Relaxed surfaces of Ir8WTl (Cmmm)

Miller indices refer to the conventional cell with roughly a = 44.0 Å, b = 3.9 Å, c = 3.9 Å. A slab's termination, or an adsorbate's site, needn't be the most stable one. Unless it was free, the lattice is the bulk crystal's, which may come from another functional.

A (100) slab (16 Ir, 2 Tl and 2 W atoms), relaxed in r2SCAN:
20
Lattice="3.8662 0 0 0 3.8618 0 0 0 34.2428" pbc="T T F"
Tl 0 0 7.353
Ir 1.933 0 9.526
Ir 0 1.931 9.527
W 0 0 11.341
Ir 1.933 1.931 11.331
Ir 1.933 0 13.255
Ir 0 1.931 13.255
Ir 1.933 1.931 15.189
Ir 0 0 15.263
Ir 1.933 0 17.121
Ir 0 1.931 17.121
Ir 0 0 18.98
Ir 1.933 1.931 19.054
Ir 1.933 0 20.987
Ir 0 1.931 20.988
W 0 0 22.902
Ir 1.933 1.931 22.912
Ir 1.933 0 24.717
Ir 0 1.931 24.716
Tl 0 0 26.889

A (711) slab (80 Ir, 10 Tl and 10 W atoms), relaxed in r2SCAN with the first 36 atoms held:
100
Lattice="5.4645 0 0 1.3553 24.0039 0 0 0 26.9119" pbc="T T F"
Ir 1.365 4.084 11.539
Ir 4.097 4.087 11.541
Ir 1.358 17.615 11.459
W 4.091 17.598 11.451
Ir 5.465 1.71 11.997
Ir 2.732 1.77 12.024
Ir 2.726 15.404 11.988
Ir 5.458 15.405 11.988
Tl 1.362 12.883 12.382
Ir 2.723 23.46 12.508
Ir 5.455 23.46 12.508
Tl 2.729 10.033 12.634
Ir 1.365 7.511 13.028
Ir 4.097 7.511 13.028
Ir 1.358 21.145 12.992
Ir 4.091 21.206 13.018
Ir 2.726 18.831 13.476
Ir 5.458 18.829 13.475
Ir 2.732 5.301 13.557
W 5.465 5.318 13.565
Ir 1.368 2.998 14.047
Ir 4.1 2.996 14.046
W 1.362 16.509 13.957
Ir 4.094 16.526 13.965
Ir 2.735 0.621 14.504
Ir 5.468 0.681 14.53
Ir 2.729 14.316 14.494
Ir 5.461 14.316 14.494
Tl 4.097 11.794 14.888
Ir 2.726 22.371 15.014
Ir 5.458 22.371 15.014
Tl 5.465 8.944 15.14
Ir 1.368 6.422 15.534
Ir 4.1 6.423 15.534
Ir 1.362 20.117 15.524
Ir 4.094 20.057 15.498
Ir 1.354 1.518 7.641
Ir 4.113 1.519 7.641
Tl 2.752 11.917 7.609
Tl 1.332 14.712 7.854
Ir 1.343 9.523 7.985
Ir 4.113 9.524 7.984
Ir 1.358 23.308 8.069
Ir 4.089 23.347 8.06
Ir 2.735 7.355 8.601
W 5.466 7.461 8.625
Ir 2.718 21.077 8.56
Ir 5.464 21.078 8.559
Ir 4.094 18.745 9.012
Ir 1.388 5.147 9.062
Ir 4.076 5.148 9.06
W 1.36 18.812 9.052
Ir 2.732 2.858 9.399
Ir 2.728 16.599 9.433
Ir 5.454 16.59 9.429
Ir 5.464 2.879 9.489
Tl 4.079 14.013 9.883
Tl 5.456 11.129 9.971
Ir 1.376 0.545 10.056
Ir 4.092 0.546 10.055
Ir 1.362 8.577 10.488
Ir 4.101 8.578 10.487
Ir 1.357 22.274 10.525
Ir 4.089 22.228 10.552
W 2.729 6.362 11.007
Ir 5.464 6.366 11.05
Ir 2.725 19.919 10.976
Ir 5.459 19.92 10.976
Ir 2.725 17.743 15.946
Ir 5.46 17.743 15.946
W 2.731 4.232 16.15
Ir 5.466 4.215 16.074
Ir 1.366 1.921 16.516
Ir 4.101 1.922 16.515
Ir 1.36 15.457 16.46
W 4.096 15.461 16.499
Ir 2.726 13.252 17.038
Ir 5.46 13.254 17.036
Ir 1.36 23.541 16.986
Ir 4.092 23.597 16.968
Ir 2.732 21.226 17.568
Ir 5.452 21.225 17.568
Tl 2.734 7.766 17.744
Tl 1.409 10.692 17.663
Ir 1.362 18.96 17.918
Ir 4.092 18.992 17.997
Ir 1.355 5.24 18.076
Ir 4.107 5.245 18.074
Ir 2.757 16.715 18.425
Ir 5.432 16.712 18.425
W 5.464 3.007 18.465
Ir 2.735 3.078 18.527
W 1.361 14.361 18.9
Ir 4.091 14.517 18.911
Ir 1.361 0.764 18.958
Ir 4.109 0.764 18.958
Ir 4.09 22.54 19.382
Ir 1.358 22.574 19.385
Ir 5.452 12.367 19.54
Ir 2.732 12.378 19.558

A (511) slab (64 Ir, 8 Tl and 8 W atoms), relaxed in r2SCAN:
80
Lattice="5.4645 0 0 -1.3738 23.052 0 0 0 24.8576" pbc="T T F"
Ir -0.034 21.427 7.481
Ir 2.745 21.424 7.48
Tl -0.065 12.379 7.854
Ir -0.003 4.211 7.978
Ir 2.732 4.174 7.953
Ir 1.358 19.254 8.108
W 4.09 19.34 8.156
Ir 1.408 9.982 8.262
Ir 4.082 9.992 8.272
Ir 1.376 2.074 8.61
Ir 4.086 2.074 8.61
Ir -0.022 17.138 8.756
Ir 2.728 17.133 8.761
Ir 0.006 7.907 9.09
W 2.728 7.976 9.103
Ir 4.087 22.947 9.124
Ir 1.356 22.914 9.219
Tl 1.365 14.699 9.338
Ir 1.368 5.726 9.64
Ir 4.094 5.738 9.634
Ir -0.009 20.602 9.989
Ir 2.722 20.605 9.987
Tl 2.717 11.754 10.107
Ir -0.002 3.398 10.466
Ir 2.732 3.485 10.478
W 1.355 18.312 10.581
Ir 4.084 18.358 10.65
Ir 1.372 9.278 10.844
Ir 4.09 9.263 10.843
Ir 1.355 1.18 11.145
Ir 4.104 1.183 11.145
Ir -0.014 16.231 11.409
Ir 2.721 16.227 11.41
W -0.003 7.128 11.586
Ir 2.73 7.114 11.594
Ir 4.088 22.013 11.834
Ir 1.356 22.089 11.87
Tl 4.103 13.764 12.019
Ir 1.367 4.895 12.339
Ir 4.095 4.899 12.338
Ir -0.011 19.773 12.519
Ir 2.718 19.777 12.518
Tl -0.018 10.907 12.839
Ir 2.729 2.582 12.987
Ir -0.003 2.658 13.024
W 4.088 17.544 13.271
Ir 1.355 17.557 13.264
Ir 1.363 8.445 13.448
Ir 4.098 8.441 13.448
Ir 1.355 0.436 13.712
Ir 4.103 0.439 13.712
Ir -0.006 15.408 14.015
Ir 2.712 15.393 14.014
Ir 0 6.313 14.208
W 2.729 6.359 14.277
Ir 1.353 21.187 14.38
Ir 4.086 21.274 14.392
Tl 1.368 12.917 14.751
Ir 1.363 4.067 14.87
Ir 4.094 4.07 14.869
Ir -0.01 18.934 15.224
Ir 2.717 18.945 15.218
Tl 2.719 9.972 15.519
Ir 2.728 1.757 15.638
Ir -0.003 1.724 15.733
W 1.356 16.695 15.755
Ir 4.079 16.764 15.767
Ir 1.357 7.539 16.097
Ir 4.106 7.533 16.101
Ir -0.001 22.598 16.247
Ir 2.709 22.597 16.247
Ir 0.003 14.679 16.585
Ir 2.676 14.689 16.595
W -0.006 5.331 16.701
Ir 2.727 5.417 16.75
Ir 1.353 20.497 16.905
Ir 4.087 20.461 16.88
Tl 4.149 12.293 17.003
Ir 1.34 3.247 17.378
Ir 4.119 3.245 17.377

A (711) slab (80 Ir, 10 Tl and 10 W atoms), relaxed in r2SCAN with the first 40 atoms held:
100
Lattice="5.4645 0 0 1.3553 24.0039 0 0 0 27.1446" pbc="T T F"
W 1.362 16.509 11.325
Ir 4.094 16.526 11.333
Ir 1.368 2.998 11.415
Ir 4.1 2.996 11.414
Ir 2.735 0.621 11.872
Ir 5.468 0.681 11.898
Ir 2.729 14.316 11.862
Ir 5.461 14.316 11.862
Tl 4.097 11.794 12.256
Ir 2.726 22.371 12.382
Ir 5.458 22.371 12.382
Tl 5.465 8.944 12.508
Ir 1.368 6.422 12.902
Ir 4.1 6.423 12.902
Ir 1.362 20.117 12.893
Ir 4.094 20.057 12.866
Ir 2.729 17.74 13.35
W 2.735 4.229 13.439
Ir 5.468 4.212 13.431
Ir 5.461 17.743 13.351
Ir 1.365 15.438 13.839
W 4.097 15.421 13.831
Ir 1.371 1.907 13.92
Ir 4.103 1.91 13.921
Ir 2.732 13.227 14.368
Ir 5.465 13.228 14.368
Ir 1.362 23.537 14.378
Ir 4.094 23.597 14.404
Tl 1.368 10.706 14.762
Ir 2.729 21.283 14.888
Ir 5.461 21.283 14.888
Tl 2.735 7.856 15.014
Ir 1.371 5.334 15.408
Ir 4.103 5.334 15.408
Ir 1.365 18.968 15.372
Ir 4.097 19.029 15.399
Ir 2.738 3.124 15.938
W 5.471 3.141 15.945
Ir 2.732 16.654 15.857
Ir 5.465 16.652 15.856
Ir 1.385 0.429 7.516
Ir 4.089 0.429 7.517
Ir 1.4 8.421 7.836
Tl 5.445 10.87 7.844
Ir 4.092 8.444 7.871
Ir 4.093 22.218 7.945
Ir 1.36 22.258 7.937
Ir 2.732 19.985 8.435
Ir 5.454 19.986 8.435
Ir 5.472 6.266 8.475
W 2.736 6.376 8.504
Ir 1.348 4.056 8.935
Ir 4.122 4.063 8.934
Ir 1.363 17.657 8.884
W 4.096 17.725 8.927
Ir 5.469 1.768 9.274
Ir 2.73 15.51 9.338
Ir 5.456 15.512 9.336
Ir 2.735 1.791 9.363
Tl 1.372 13.012 9.65
Tl 2.72 10.016 9.909
Ir 2.718 23.46 9.93
Ir 5.465 23.46 9.929
Ir 1.37 7.492 10.361
Ir 4.101 7.484 10.363
Ir 1.36 21.14 10.427
Ir 4.092 21.182 10.4
Ir 2.736 5.278 10.923
W 5.466 5.27 10.878
Ir 2.729 18.833 10.858
Ir 5.461 18.832 10.857
Ir 4.096 14.368 16.341
Ir 1.373 0.831 16.385
Ir 4.101 0.829 16.385
W 1.365 14.376 16.379
Ir 1.363 22.507 16.842
Ir 2.728 12.175 16.915
Ir 5.461 12.167 16.918
Ir 4.096 22.449 16.862
Tl 4.107 9.643 17.379
Ir 2.727 20.137 17.446
Ir 5.464 20.138 17.445
Tl 5.466 6.645 17.617
Ir 4.099 17.87 17.805
Ir 1.377 4.144 17.927
Ir 4.101 4.145 17.926
Ir 1.362 17.907 17.881
W 2.734 1.917 18.332
Ir 2.701 15.614 18.319
Ir 5.492 15.621 18.318
Ir 5.471 1.99 18.379
W 4.093 13.296 18.77
Ir 1.36 13.405 18.796
Ir 2.734 23.68 18.83
Ir 5.456 23.683 18.829
Ir 1.362 21.455 19.259
Ir 4.095 21.488 19.262
Tl 1.375 8.802 19.445
Ir 2.739 11.229 19.409
Ir 5.43 11.255 19.445

A (711) slab (80 Ir, 10 Tl and 10 W atoms), relaxed in r2SCAN:
100
Lattice="5.4645 0 0 1.3553 24.0039 0 0 0 26.8778" pbc="T T F"
Ir 1.391 4.946 7.54
Ir 4.054 4.948 7.541
Ir 4.099 18.698 7.488
W 1.371 18.689 7.557
Ir 2.728 16.546 7.894
Ir 5.484 16.551 7.891
Ir 2.727 2.721 7.964
Ir 5.457 2.742 8.039
Tl 4.14 13.984 8.286
Ir 1.361 0.512 8.508
Ir 4.101 0.511 8.507
Tl 5.348 10.91 8.512
Ir 1.371 8.501 8.948
Ir 4.04 8.486 8.937
Ir 4.092 22.229 8.988
Ir 1.358 22.281 8.966
W 2.711 6.311 9.291
Ir 5.457 6.292 9.433
Ir 2.726 19.967 9.357
Ir 5.468 19.965 9.356
W 4.103 17.596 9.832
Ir 1.373 17.615 9.87
Ir 1.364 4.027 9.987
Ir 4.087 4.029 9.988
Ir 2.741 15.398 10.438
Ir 5.47 15.408 10.445
Ir 2.73 1.72 10.48
Ir 5.463 1.668 10.476
Tl 1.356 12.878 10.855
Ir 2.725 23.42 10.946
Ir 5.453 23.42 10.947
Tl 2.692 10.043 10.967
Ir 1.365 7.462 11.36
Ir 4.073 7.458 11.355
Ir 1.361 21.118 11.428
Ir 4.094 21.18 11.464
W 5.452 5.292 11.927
Ir 2.738 18.806 11.885
Ir 5.462 18.805 11.885
Ir 2.721 5.261 11.963
W 1.376 16.475 12.417
Ir 4.099 16.523 12.408
Ir 1.358 2.964 12.465
Ir 4.101 2.966 12.465
Ir 2.733 0.6 12.939
Ir 5.464 0.669 12.974
Ir 2.744 14.308 12.978
Ir 5.467 14.311 12.981
Tl 4.111 11.796 13.391
Ir 2.726 22.371 13.439
Ir 5.458 22.371 13.439
Tl 5.45 8.943 13.487
Ir 1.353 6.43 13.899
Ir 4.095 6.428 13.897
Ir 1.364 20.138 13.939
Ir 4.097 20.07 13.903
Ir 2.739 17.775 14.413
Ir 5.461 17.773 14.413
Ir 5.462 4.215 14.469
W 2.721 4.264 14.461
Ir 1.375 15.478 14.914
Ir 1.358 1.933 14.992
Ir 4.099 1.933 14.992
W 4.11 15.447 14.951
Ir 1.359 23.563 15.414
Ir 4.091 23.625 15.45
Ir 2.732 13.276 15.518
Ir 5.488 13.28 15.523
Tl 1.404 10.695 15.91
Ir 2.727 21.322 15.931
Ir 5.464 21.322 15.931
Tl 2.741 7.861 16.023
Ir 1.356 5.34 16.44
Ir 4.091 5.33 16.432
Ir 1.367 19.018 16.397
Ir 4.099 19.07 16.402
Ir 2.733 16.711 16.89
Ir 5.474 16.709 16.89
Ir 2.724 3.123 17.008
W 5.458 3.142 17.046
Ir 4.104 14.447 17.445
Ir 1.371 0.772 17.521
Ir 4.094 0.773 17.522
W 1.386 14.427 17.587
Ir 2.726 12.237 17.93
Ir 5.522 12.252 17.941
Ir 1.361 22.513 17.89
Ir 4.094 22.461 17.912
Tl 4.214 9.828 18.366
Ir 2.736 20.226 18.37
Ir 5.461 20.227 18.371
Tl 5.421 6.754 18.592
Ir 4.104 17.996 18.839
Ir 1.37 18.017 18.914
Ir 1.369 4.192 18.984
Ir 4.077 4.187 18.986
W 2.726 2.05 19.32
Ir 2.706 15.792 19.338
Ir 5.508 15.79 19.337
Ir 5.462 2.04 19.39

A (311) slab (64 Ir, 8 Tl and 8 W atoms), relaxed in r2SCAN with the first 30 atoms held:
80
Lattice="5.4645 0 0 1.3615 22.395 0 0 0 25.1903" pbc="T T F"
Ir 2.729 18.348 10.739
Ir 5.461 18.351 10.74
Tl 4.097 12.308 11.005
Ir 2.732 5.682 11.161
W 5.465 5.7 11.164
Ir 2.729 22.145 11.446
Ir 5.461 22.145 11.446
Ir 1.365 16.213 11.732
W 4.097 16.195 11.728
Tl 5.465 9.587 11.888
Ir 1.368 3.547 12.153
Ir 4.1 3.544 12.152
Ir 1.365 19.998 12.436
Ir 4.097 20.062 12.448
Ir 2.732 14.178 12.742
Ir 5.465 14.178 12.742
Ir 1.368 7.217 12.836
Ir 4.1 7.217 12.836
Ir 2.735 1.333 13.13
Ir 5.468 1.397 13.142
Ir 5.465 17.848 13.425
Ir 2.732 17.851 13.426
Tl 1.368 11.808 13.691
Ir 5.468 5.182 13.847
W 2.735 5.2 13.85
Ir 2.732 21.645 14.132
Ir 5.465 21.645 14.132
W 1.368 15.695 14.414
Ir 4.1 15.713 14.418
Tl 2.735 9.087 14.574
Ir 1.372 8.065 7.507
Ir 4.111 8.073 7.512
Ir 2.737 15.181 7.494
Ir 5.46 15.188 7.489
Ir 2.734 2.292 7.921
Ir 5.465 2.325 7.933
Tl 1.32 12.796 8.201
Ir 2.703 18.875 8.179
Ir 5.486 18.873 8.179
Ir 5.472 6.126 8.593
W 2.737 6.241 8.554
Ir 1.378 0.279 8.831
Ir 4.089 0.278 8.83
W 1.365 16.801 8.862
Tl 2.727 10.095 8.993
Ir 4.096 16.74 9.117
Ir 1.381 4.055 9.383
Ir 4.089 4.058 9.383
Ir 1.361 20.574 9.648
Ir 4.096 20.552 9.716
Ir 1.378 7.73 10.141
Ir 4.095 7.72 10.145
Ir 2.729 14.695 10.054
Ir 5.469 14.694 10.052
Ir 5.467 1.835 10.499
Ir 2.734 1.92 10.503
Ir 1.366 3.04 14.785
Ir 4.103 3.042 14.783
Ir 4.099 19.481 15.08
Ir 1.366 19.569 15.069
Ir 2.738 13.714 15.51
Ir 5.472 13.716 15.505
Ir 4.089 6.643 15.572
Ir 1.379 6.652 15.573
Ir 2.736 0.844 15.848
Ir 5.47 0.816 15.954
Ir 2.738 17.356 16.178
Ir 5.464 17.357 16.175
Tl 4.121 11.414 16.262
W 5.467 4.535 16.433
Ir 2.733 4.616 16.454
Ir 2.745 21.12 16.754
Ir 5.452 21.121 16.754
Tl 5.504 8.687 16.924
W 4.102 15.324 16.949
Ir 1.368 15.291 17.016
Ir 1.344 2.551 17.376
Ir 4.126 2.552 17.373
Ir 1.368 19.064 17.631
Ir 4.099 19.121 17.67

A (111) slab (64 Ir, 8 Tl and 8 W atoms), relaxed in r2SCAN:
80
Lattice="5.4645 0 0 -1.3677 22.0591 0 0 0 25.4172" pbc="T T F"
Ir 2.733 1.963 7.533
Ir 0.001 2.026 7.568
Ir -0.004 5.851 7.694
W 2.726 5.83 7.763
Tl 2.644 9.922 8.174
Ir 0.026 14.628 8.248
Ir 2.742 14.613 8.263
Ir -0.016 18.325 8.514
Ir 2.763 18.325 8.515
Ir 1.377 0.098 8.698
Ir 4.093 0.098 8.698
Ir 1.37 3.903 8.795
Ir 4.093 3.904 8.795
Ir 1.361 7.61 8.998
Ir 4.098 7.604 8.994
Tl 4.159 12.37 9.274
W 4.107 16.363 9.452
Ir 1.382 16.345 9.7
Ir 1.37 20.169 9.842
Ir 4.102 20.182 9.756
Ir 2.733 1.933 10.139
Ir 0 1.839 10.172
W -0.003 5.768 10.307
Ir 2.733 5.764 10.292
Tl -0.037 9.688 10.572
Ir 0.003 14.431 10.867
Ir 2.749 14.419 10.87
Ir 0.008 18.118 11.152
Ir 2.739 18.12 11.152
Ir 0.002 21.923 11.378
Ir 2.732 21.922 11.377
Ir 1.36 3.759 11.603
Ir 4.102 3.758 11.604
Ir 1.364 7.471 11.816
Ir 4.096 7.473 11.817
Tl 1.366 12.177 12.073
W 1.378 16.103 12.326
Ir 4.106 16.133 12.379
Ir 1.369 20.018 12.611
Ir 4.102 19.96 12.6
Ir 2.734 1.703 12.806
Ir 0.001 1.761 12.817
Ir -0.003 5.588 13.038
W 2.725 5.618 13.091
Tl 2.737 9.544 13.344
Ir 0.007 14.247 13.6
Ir 2.739 14.249 13.601
Ir 0.001 17.963 13.814
Ir 2.743 17.961 13.814
Ir 0.003 21.858 14.04
Ir 2.733 21.857 14.04
Ir 1.364 3.6 14.265
Ir 4.095 3.602 14.265
Ir 1.354 7.302 14.547
Ir 4.1 7.29 14.55
Tl 4.14 12.033 14.845
Ir 1.37 15.957 15.125
W 4.106 15.953 15.11
Ir 4.103 19.882 15.246
Ir 1.37 19.787 15.278
Ir 2.734 1.552 15.576
Ir 0.001 1.539 15.661
Ir 2.721 5.376 15.717
W -0.004 5.358 15.965
Tl -0.056 9.351 16.143
Ir 0.005 14.117 16.423
Ir 2.742 14.111 16.419
Ir 0.01 17.816 16.623
Ir 2.733 17.818 16.622
Ir 0.01 21.622 16.719
Ir 2.726 21.623 16.719
Ir 1.34 3.395 16.902
Ir 4.119 3.395 16.903
Ir 1.361 7.108 17.154
Ir 4.077 7.093 17.17
Tl 1.459 11.798 17.243
W 1.377 15.891 17.654
Ir 4.107 15.87 17.723
Ir 4.102 19.695 17.849
Ir 1.37 19.758 17.885

A (110) slab (48 Ir, 6 Tl and 6 W atoms), relaxed in r2SCAN with the first 20 atoms held:
60
Lattice="3.8618 0 0 0 22.1015 0 0 0 25.8856" pbc="T T F"
Tl 0 10.052 11.221
Ir 1.931 7.905 11.41
W 0 6.114 11.567
Ir 1.931 4.183 11.737
Ir 0 2.195 11.911
Ir 1.931 0.338 12.074
Ir 0 20.583 12.237
Ir 1.931 18.595 12.412
W 0 16.664 12.581
Ir 1.931 14.873 12.739
Tl 0 12.726 12.927
Ir 0 8.073 13.336
Ir 1.931 6.264 13.494
Ir 0 4.355 13.662
Ir 1.931 2.43 13.831
Ir 0 0.507 14
Ir 1.931 20.686 14.169
Ir 0 18.761 14.338
Ir 1.931 16.852 14.505
Ir 0 15.043 14.664
Ir 1.931 7.286 7.403
Tl 0 9.65 7.493
W 0 5.674 7.797
Ir 1.931 3.809 7.976
Ir 0 1.88 8.136
Ir 1.931 0.014 8.334
Ir 0 20.24 8.463
Ir 1.931 14.855 8.632
Ir 1.931 18.312 8.646
Tl 0 12.669 8.719
W 0 16.477 8.782
Ir 0 7.671 9.431
Ir 1.931 5.903 9.645
Ir 0 4.01 9.8
Ir 1.931 2.086 9.98
Ir 0 0.168 10.138
Ir 1.931 20.359 10.313
Ir 0 18.433 10.483
Ir 0 14.749 10.708
Ir 1.931 16.542 10.668
Tl 0 10.398 15.203
Ir 1.931 8.225 15.285
W 0 6.43 15.529
Ir 1.931 4.492 15.561
Ir 0 2.536 15.765
Ir 1.931 0.676 15.93
Ir 0 20.916 16.09
Ir 1.931 18.954 16.233
W 0 17.037 16.537
Ir 1.931 15.223 16.602
Tl 0 13.052 16.903
Ir 0 8.338 17.172
Ir 1.931 6.525 17.268
Ir 0 4.619 17.394
Ir 1.931 2.744 17.563
Ir 0 0.835 17.748
Ir 1.931 21.023 17.898
Ir 0 19.149 18.056
Ir 1.931 17.248 18.265
Ir 0 15.43 18.47

A (001) slab (48 Ir, 6 Tl and 6 W atoms), relaxed in r2SCAN with the first 20 atoms held:
60
Lattice="3.8662 0 0 1.9331 22.0168 0 0 0 24.3946" pbc="T T F"
Ir 0 0 11.232
Ir 1.933 1.93 11.232
Ir 3.866 3.86 11.232
Ir 1.933 5.779 11.232
Ir 3.866 7.596 11.232
Ir 1.933 14.421 11.232
Ir 3.866 16.238 11.232
Ir 1.933 18.157 11.232
Ir 3.866 20.087 11.232
Ir 1.933 0 13.163
Ir 3.866 1.864 13.163
Ir 1.933 3.862 13.163
W 3.866 5.798 13.163
Ir 1.933 7.595 13.163
Tl 3.866 9.751 13.163
Tl 1.933 12.265 13.163
Ir 3.866 14.422 13.163
W 1.933 16.219 13.163
Ir 3.866 18.155 13.163
Ir 1.933 20.153 13.163
Ir 1.933 5.697 7.447
Ir 3.866 7.516 7.386
Ir 1.933 14.501 7.386
Ir 3.866 16.32 7.447
Ir 0 0 7.47
Ir 1.933 1.917 7.488
Ir 3.866 3.795 7.492
Ir 1.933 18.222 7.492
Ir 3.866 20.1 7.488
W 3.866 5.764 9.191
Tl 3.866 9.725 9.219
Tl 1.933 12.292 9.219
W 1.933 16.252 9.191
Ir 1.933 0 9.294
Ir 3.866 1.865 9.298
Ir 1.933 3.831 9.33
Ir 1.933 7.566 9.269
Ir 3.866 14.451 9.269
Ir 3.866 18.185 9.33
Ir 1.933 20.151 9.298
Ir 0 0 15.105
Ir 1.933 1.923 15.095
Ir 3.866 3.854 15.106
Ir 1.933 5.756 15.093
Ir 3.866 16.26 15.093
Ir 1.933 18.163 15.106
Ir 3.866 20.093 15.095
Ir 3.866 7.546 15.167
Ir 1.933 14.471 15.167
Ir 1.933 0 16.913
Ir 3.866 1.879 16.949
Ir 1.933 3.814 16.938
Ir 3.866 18.203 16.938
Ir 1.933 20.137 16.949
W 3.866 5.681 16.959
W 1.933 16.335 16.959
Tl 3.866 9.583 17.115
Tl 1.933 12.434 17.115
Ir 1.933 7.304 17.224
Ir 3.866 14.713 17.224

A (201) slab (48 Ir, 6 Tl and 6 W atoms), relaxed in r2SCAN with the first 25 atoms held:
60
Lattice="3.8662 0 0 1.9331 22.3529 0 0 0 27.2463" pbc="T T F"
Ir 3.866 16.327 11.488
W 3.866 5.711 11.586
Ir 1.933 18.218 11.819
Ir 1.933 7.481 11.896
Ir 3.866 20.119 12.153
Tl 3.866 9.605 12.269
Ir 1.933 22.019 12.486
Tl 1.933 12.081 12.703
Ir 1.933 1.567 12.819
Ir 3.866 14.205 13.076
Ir 3.866 3.468 13.153
W 1.933 15.975 13.386
Ir 1.933 5.359 13.484
Ir 3.866 17.882 13.721
Ir 3.866 7.148 13.798
Ir 1.933 19.85 14.066
Ir 3.866 21.686 14.388
Ir 3.866 1.169 14.71
Ir 1.933 13.871 14.978
Ir 1.933 3.137 15.055
Ir 3.866 15.66 15.291
W 3.866 5.043 15.39
Ir 1.933 17.551 15.623
Ir 1.933 6.814 15.7
Ir 3.866 19.451 15.956
Ir 1.933 15.275 7.403
Ir 3.866 17.071 7.767
Ir 1.933 18.94 8.145
Ir 3.866 20.788 8.47
Ir 3.866 0.323 8.781
Tl 1.933 12.722 8.807
Ir 1.933 2.22 9.137
Ir 3.866 14.911 9.238
Ir 3.866 4.09 9.494
W 1.933 16.706 9.468
Ir 1.933 5.949 9.801
Ir 3.866 18.577 9.949
Ir 3.866 7.736 10.042
Ir 1.933 20.523 10.26
Ir 1.933 0.008 10.58
Ir 3.866 1.847 10.901
Ir 1.933 14.561 11.133
Ir 1.933 3.77 11.281
Tl 3.866 8.936 16.125
Ir 1.933 21.343 16.302
Ir 1.933 0.884 16.619
Tl 1.933 11.572 16.606
Ir 3.866 2.785 16.949
Ir 3.866 13.76 17.095
W 1.933 15.399 17.107
Ir 1.933 4.659 17.268
Ir 3.866 17.26 17.435
Ir 3.866 6.396 17.684
Ir 1.933 19.169 17.788
Ir 3.866 21.027 18.08
Ir 3.866 0.516 18.444
Ir 1.933 2.423 18.758
W 3.866 4.208 19.099
Ir 1.933 5.733 19.684
Tl 3.866 7.808 20.135

A (310) slab (48 Ir, 6 Tl and 6 W atoms), relaxed in r2SCAN with the first 29 atoms held:
60
Lattice="3.8618 0 0 0 22.7677 0 0 0 28.5051" pbc="T T F"
Ir 0 0.492 11.723
Ir 1.931 8.33 11.658
Ir 1.931 15.423 11.789
W 0 6.591 12.116
Ir 1.931 21.394 12.215
Tl 0 13.338 12.338
Ir 1.931 4.717 12.609
Ir 0 19.525 12.707
Ir 0 2.787 13.118
Ir 1.931 17.672 13.195
Ir 0 8.822 13.527
Ir 1.931 0.985 13.592
Ir 0 15.916 13.658
Ir 1.931 7.066 13.99
Ir 0 21.95 14.067
Ir 0 5.212 14.478
Ir 1.931 20.02 14.576
Tl 0 11.399 14.847
Ir 1.931 3.343 14.97
W 0 18.146 15.069
Ir 1.931 9.315 15.396
Ir 0 1.477 15.462
Ir 1.931 16.407 15.527
W 0 7.576 15.854
Ir 1.931 22.379 15.953
Tl 0 14.323 16.076
Ir 1.931 5.702 16.348
Ir 0 20.51 16.446
Ir 0 3.772 16.856
Tl 0 8.936 7.135
Ir 1.931 6.923 7.778
W 0 5.451 8.49
Ir 1.931 3.699 8.976
Ir 0 1.821 9.452
Ir 0 7.755 9.717
Ir 1.931 0.019 9.971
Ir 1.931 6.053 10.275
Ir 0 20.953 10.423
Ir 0 4.212 10.753
Ir 1.931 19.054 10.934
Tl 0 10.412 11.089
Ir 1.931 2.345 11.238
W 0 17.231 11.424
Ir 1.931 18.65 16.899
Ir 0 9.74 17.217
Ir 1.931 1.975 17.332
Ir 0 16.922 17.428
Ir 1.931 7.989 17.617
Ir 0 0.17 17.806
Ir 0 6.138 18.086
Ir 1.931 21.022 18.276
Ir 1.931 4.299 18.587
W 0 19.201 18.91
Ir 0 2.441 19.1
Ir 1.931 17.436 19.28
Ir 1.931 0.582 19.567
Tl 0 15.305 19.923
Ir 0 21.539 20.044
Ir 1.931 19.707 20.576
Ir 0 17.955 21.09

A (401) slab (48 Ir, 6 Tl and 6 W atoms), relaxed in r2SCAN with the first 35 atoms held:
60
Lattice="3.8662 0 0 1.9331 23.3322 0 0 0 29.5926" pbc="T T F"
Ir 3.866 14.887 11.728
Ir 3.866 20.872 11.781
Ir 1.933 3.645 11.877
W 1.933 16.583 12.323
Ir 1.933 22.693 12.42
W 3.866 5.471 12.517
Ir 3.866 18.409 12.964
Ir 1.933 1.182 13.059
Ir 1.933 7.167 13.112
Ir 1.933 14.247 13.55
Ir 1.933 20.295 13.625
Ir 3.866 3.003 13.698
Tl 3.866 9.202 13.826
Ir 3.866 15.961 14.151
Ir 3.866 22.054 14.242
Ir 1.933 4.814 14.333
Tl 1.933 11.574 14.658
Ir 1.933 17.773 14.787
Ir 3.866 0.481 14.859
Ir 3.866 6.528 14.934
Ir 3.866 13.609 15.372
Ir 3.866 19.594 15.425
Ir 1.933 2.366 15.521
W 1.933 15.305 15.967
Ir 1.933 21.415 16.064
W 3.866 4.193 16.161
Ir 3.866 17.131 16.608
Ir 3.866 23.236 16.703
Ir 1.933 5.889 16.756
Ir 1.933 12.969 17.194
Ir 3.866 1.724 17.342
Ir 1.933 19.017 17.269
Tl 3.866 7.923 17.47
Ir 3.866 14.683 17.795
Ir 3.866 20.775 17.886
Tl 1.933 14.663 7.153
Ir 3.866 16.605 7.976
W 1.933 18.018 8.798
Ir 3.866 19.713 9.419
Ir 1.933 15.624 9.834
Ir 1.933 21.551 10.051
Ir 3.866 17.263 10.537
Ir 3.866 23.304 10.715
Tl 1.933 12.861 11.007
Ir 1.933 19.061 11.153
Ir 3.866 1.766 11.303
Ir 1.933 3.544 17.947
Ir 1.933 16.535 18.312
Ir 1.933 22.529 18.503
Ir 3.866 5.216 18.61
Ir 3.866 18.347 18.942
Ir 1.933 1.069 19.126
Ir 1.933 20.16 19.609
W 3.866 2.825 19.91
Ir 3.866 21.977 20.225
Ir 1.933 4.562 20.414
Ir 3.866 0.409 20.848
Tl 3.866 6.631 21.224
Ir 1.933 2.193 21.526
Ir 3.866 3.9 22.177
